Relaxed crystal structures

PbZrS3 (Pnma), relaxed in r2SCAN+rVV10:
{"group": "Pnma", "cell": {"a": 9.069, "b": 3.785, "c": 13.89}, "sites": [["Pb", "4c", 0.4845, 0.75, 0.1743], ["Zr", "4c", 0.1677, 0.25, 0.0494], ["S", "4c", -0.0098, 0.75, 0.1059], ["S", "4c", 0.3327, 0.75, -0.0112], ["S", "4c", 0.2752, 0.25, 0.2161]]}

Ba2ZrTiS6 (P21/c), relaxed in r2SCAN+rVV10:
{"group": "P2_1/n", "cell": {"a": 6.934, "b": 6.916, "c": 9.793, "beta": 89.9}, "sites": [["Ba", "4e", -0.0054, 0.0316, 0.2496], ["Zr", "2b", 0.5, 0, 0], ["Ti", "2c", 0, 0.5, 0], ["S", "4e", 0.0526, 0.4996, 0.2442], ["S", "4e", 0.7274, 0.2848, 0.0277], ["S", "4e", 0.7847, 0.7741, 0.0273]]}

ZrTi2S6 (C2/m), relaxed in r2SCAN+rVV10:
{"group": "C2/m", "cell": {"a": 54.538, "b": 3.507, "c": 5.785, "beta": 90.06}, "sites": [["Zr", "2a", 0, 0, 0], ["Zr", "4i", 0.5589, 0, -0.0051], ["Ti", "4i", 0.1155, 0, -0.0037], ["Ti", "4i", 0.6693, 0, -0.0066], ["Ti", "4i", 0.2231, 0, -0.0016], ["S", "4i", 0.039, 0, 0.2509], ["S", "4i", 0.5198, 0, -0.256], ["S", "4i", 0.598, 0, 0.2383], ["S", "4i", 0.0793, 0, -0.2562], ["S", "4i", 0.1515, 0, 0.2346], ["S", "4i", 0.6331, 0, -0.2454], ["S", "4i", 0.7052, 0, 0.2375], ["S", "4i", 0.1872, 0, -0.2455], ["S", "4i", 0.259, 0, 0.2415]]}

Ba2ZrTiS6 (P21), no spin, relaxed in r2SCAN+rVV10:
{"group": "P2_1", "cell": {"a": 29.127, "b": 7.057, "c": 6.93, "beta": 90.16}, "sites": [["Zr", "2a", 0, 0.5003, 0.75], ["Zr", "2a", 0.1726, 0.5003, 0.7539], ["Zr", "2a", 0.1727, 0.003, 0.2533], ["Ti", "2a", 0.341, 0.5475, 0.748], ["Ti", "2a", 0.3379, 0.0451, 0.2428], ["Ti", "2a", 0.4984, 0.5451, 0.7509], ["Ba", "2a", 0.0863, -0.0056, 0.7905], ["Ba", "2a", 0.0865, 0.5054, 0.2906], ["Ba", "2a", 0.2584, 0.0001, 0.7235], ["Ba", "2a", 0.2592, 0.5025, 0.2247], ["Ba", "2a", 0.4199, 0.0067, 0.7551], ["Ba", "2a", 0.4199, 0.4958, 0.2556], ["S", "2a", 0.0105, 0.7088, 0.0429], ["S", "2a", 0.0104, 0.7907, 0.5426], ["S", "2a", 0.0862, 0.0585, 0.2501], ["S", "2a", 0.0863, 0.4408, 0.7498], ["S", "2a", 0.1628, 0.7089, 0.0458], ["S", "2a", 0.1627, 0.7916, 0.5453], ["S", "2a", 0.1825, 0.2917, 0.4595], ["S", "2a", 0.1822, 0.2084, 0.9595], ["S", "2a", 0.259, -0.0559, 0.2506], ["S", "2a", 0.2587, 0.5505, 0.7504], ["S", "2a", 0.3488, 0.7438, 0.0057], ["S", "2a", 0.3486, 0.7579, 0.5036], ["S", "2a", 0.3303, 0.2605, 0.4852], ["S", "2a", 0.3303, 0.2405, 0.9828], ["S", "2a", 0.4196, 0.0444, 0.2479], ["S", "2a", 0.4198, 0.4439, 0.7479], ["S", "2a", 0.4911, 0.7469, 0.0046], ["S", "2a", 0.4911, 0.7536, 0.5026]]}

ZrTi2S6 (C2/m), relaxed in r2SCAN+rVV10:
{"group": "C2/m", "cell": {"a": 6.064, "b": 52.561, "c": 5.787, "beta": 89.74}, "sites": [["Zr", "2a", 0, 0, 0], ["Zr", "4g", 0, 0.5355, 0], ["Zr", "4g", 0, 0.0706, 0], ["Ti", "4g", 0, 0.6045, 0], ["Ti", "4g", 0, 0.1371, 0], ["Ti", "4g", 0, 0.6694, 0], ["Ti", "4g", 0, 0.2015, 0], ["Ti", "4g", 0, 0.734, 0], ["S", "4i", 0.3376, 0, 0.2536], ["S", "8j", 0.8374, 0.0353, 0.2546], ["S", "8j", 0.3418, 0.0714, 0.2492], ["S", "8j", 0.8256, 0.1053, 0.245], ["S", "8j", 0.3307, 0.1368, 0.2395], ["S", "8j", 0.8309, 0.1694, 0.2408], ["S", "8j", 0.331, 0.2015, 0.2407], ["S", "8j", 0.8309, 0.2339, 0.2408]]}

ZrTi2S6 (C2/m), no spin, relaxed in r2SCAN+rVV10:
{"group": "C2/m", "cell": {"a": 6.067, "b": 52.556, "c": 5.783, "beta": 89.89}, "sites": [["Zr", "2a", 0, 0, 0], ["Zr", "4g", 0, 0.5351, 0], ["Ti", "4g", 0, 0.0695, 0], ["Zr", "4g", 0, 0.6032, 0], ["Ti", "4g", 0, 0.1369, 0], ["Ti", "4g", 0, 0.6692, 0], ["Ti", "4g", 0, 0.2019, 0], ["Ti", "4g", 0, 0.7335, 0], ["S", "4i", 0.3374, 0, 0.2557], ["S", "8j", 0.8422, 0.0361, 0.2483], ["S", "8j", 0.3212, 0.0692, 0.2505], ["S", "8j", 0.8471, 0.1029, 0.2438], ["S", "8j", 0.3261, 0.1379, 0.2463], ["S", "8j", 0.8311, 0.169, 0.2397], ["S", "8j", 0.3313, 0.2018, 0.241], ["S", "8j", 0.8315, 0.2337, 0.2409]]}

Zr5Ti9S28 (P2/m), relaxed in r2SCAN+rVV10:
{"group": "P2/m", "cell": {"a": 6.079, "b": 24.571, "c": 5.784, "beta": 89.88}, "sites": [["Zr", "1a", 0, 0, 0], ["Zr", "2j", 0.5, 0.075, 0], ["Ti", "2i", 0, 0.1482, 0], ["Zr", "2j", 0.5, 0.2208, 0], ["Ti", "2i", 0, 0.292, 0], ["Ti", "2j", 0.5, 0.3624, 0], ["Ti", "2i", 0, 0.4309, 0], ["Ti", "1e", 0.5, 0.5, 0], ["S", "2m", 0.3371, 0, 0.2553], ["S", "4o", 0.8421, 0.0772, 0.2482], ["S", "4o", 0.3209, 0.1479, 0.25], ["S", "4o", 0.8469, 0.2201, 0.2439], ["S", "4o", 0.3256, 0.2946, 0.2457], ["S", "4o", 0.8312, 0.3614, 0.2397], ["S", "4o", 0.331, 0.4312, 0.2405], ["S", "2n", 0.8317, 0.5, 0.2407]]}

Zr5Ti9S28 (P2/m), relaxed in r2SCAN+rVV10:
{"group": "P2/m", "cell": {"a": 42.479, "b": 3.514, "c": 5.79, "beta": 90.02}, "sites": [["Zr", "1a", 0, 0, 0], ["Zr", "2n", 0.0756, 0.5, -0.0075], ["Zr", "2m", 0.1512, 0, -0.0128], ["Ti", "2n", 0.2238, 0.5, -0.0114], ["Ti", "2m", 0.2928, 0, -0.0142], ["Ti", "2n", 0.3619, 0.5, -0.0093], ["Ti", "2m", 0.4309, 0, -0.0051], ["Ti", "1e", 0.5, 0.5, 0], ["S", "2m", 0.0503, 0, 0.2485], ["S", "2n", 0.0253, 0.5, -0.256], ["S", "2n", 0.1257, 0.5, 0.2429], ["S", "2m", 0.1011, 0, -0.2632], ["S", "2m", 0.2013, 0, 0.2303], ["S", "2n", 0.1774, 0.5, -0.2635], ["S", "2n", 0.2701, 0.5, 0.2266], ["S", "2m", 0.2465, 0, -0.2527], ["S", "2m", 0.3389, 0, 0.2295], ["S", "2n", 0.3158, 0.5, -0.2528], ["S", "2n", 0.4079, 0.5, 0.234], ["S", "2m", 0.3849, 0, -0.2485], ["S", "2m", 0.4769, 0, 0.2388], ["S", "2n", 0.454, 0.5, -0.2438]]}

Zr5Ti9S28 (C2/m), relaxed in r2SCAN+rVV10:
{"group": "I2/m", "cell": {"a": 6.077, "b": 24.563, "c": 11.629, "beta": 90.33}, "sites": [["Zr", "2a", 0, 0, 0], ["Zr", "4h", 0.5, 0.0754, 0], ["Zr", "4g", 0, 0.1501, 0], ["Ti", "4h", 0.5, 0.2222, 0], ["Ti", "4g", 0, 0.2924, 0], ["Ti", "4h", 0.5, 0.3612, 0], ["Ti", "4g", 0, 0.4307, 0], ["Ti", "2c", 0.5, 0.5, 0], ["S", "4i", 0.3394, 0, 0.127], ["S", "8j", 0.8394, 0.0749, 0.1272], ["S", "8j", 0.3441, 0.1516, 0.1244], ["S", "8j", 0.8277, 0.224, 0.1217], ["S", "8j", 0.333, 0.2914, 0.119], ["S", "8j", 0.833, 0.3613, 0.1192], ["S", "8j", 0.3331, 0.4305, 0.1193], ["S", "4i", 0.8329, 0.5, 0.1193]]}
